Relaxed surfaces of InGaO3 (Pnma)

Miller indices refer to the conventional cell with roughly a = 6.0 Å, b = 3.2 Å, c = 12.7 Å. A slab's termination, or an adsorbate's site, needn't be the most stable one. Unless it was free, the lattice is the bulk crystal's, which may come from another functional.

A (001) slab (4 Ga, 4 In and 12 O atoms), relaxed in r2SCAN:
20
Lattice="3.2274 0 0 0 6.0215 0 0 0 24.9794" pbc="T T F"
O 2.421 0.818 7.198
O 2.421 3.571 7.227
In 0.807 2.19 7.489
Ga 2.421 5.212 8.083
O 0.807 5.229 9.05
O 0.807 2.164 9.613
Ga 2.421 2.227 10.549
In 0.807 5.189 11.22
O 2.421 3.843 11.381
O 2.421 0.634 11.498
O 0.807 5.387 13.481
O 0.807 2.179 13.598
In 2.421 0.832 13.76
Ga 0.807 3.794 14.431
O 2.421 3.857 15.366
O 2.421 0.793 15.929
Ga 0.807 0.81 16.897
In 2.421 3.832 17.49
O 0.807 2.451 17.753
O 0.807 5.203 17.781

A (001) slab with H added as an adsorbate (8 Ga, 1 H, 8 In and 24 O atoms, net moment 0.2 μB), relaxed in r2SCAN with the first 26 atoms held:
41
Lattice="-6.4548 0 0 -3.2274 -6.0215 0 0 0 24.9794" pbc="T T F"
O -7.262 -5.203 5.948
O -4.034 -5.203 5.948
O -7.262 -2.451 5.977
O -4.034 -2.451 5.977
In -5.648 -3.832 6.239
In -2.421 -3.832 6.239
Ga -4.034 -0.81 6.833
Ga -0.807 -0.81 6.833
O -5.648 -0.793 7.8
O -2.421 -0.793 7.8
O -5.648 -3.857 8.363
O -2.421 -3.857 8.363
Ga -7.262 -3.794 9.299
Ga -4.034 -3.794 9.299
In -5.648 -0.832 9.97
In -2.421 -0.832 9.97
O -7.262 -2.179 10.131
O -4.034 -2.179 10.131
O -7.262 -5.387 10.248
O -4.034 -5.387 10.248
O -5.648 -0.634 12.231
O -2.421 -0.634 12.231
O -5.648 -3.843 12.348
O -2.421 -3.843 12.348
In -7.262 -5.189 12.51
In -4.034 -5.189 12.51
Ga -5.649 -2.228 13.179
Ga -2.421 -2.22 13.176
O -7.261 -2.168 14.157
O -4.036 -2.168 14.157
O -7.261 -5.257 14.696
O -4.037 -5.258 14.695
Ga -8.877 -5.115 15.575
Ga -5.649 -5.219 15.686
In -7.304 -2.243 16.277
In -3.996 -2.24 16.278
O -5.649 -3.549 16.532
O -2.423 -3.628 16.63
O -2.422 -0.819 16.597
O -5.647 -0.655 16.754
H -5.648 -0.358 17.679
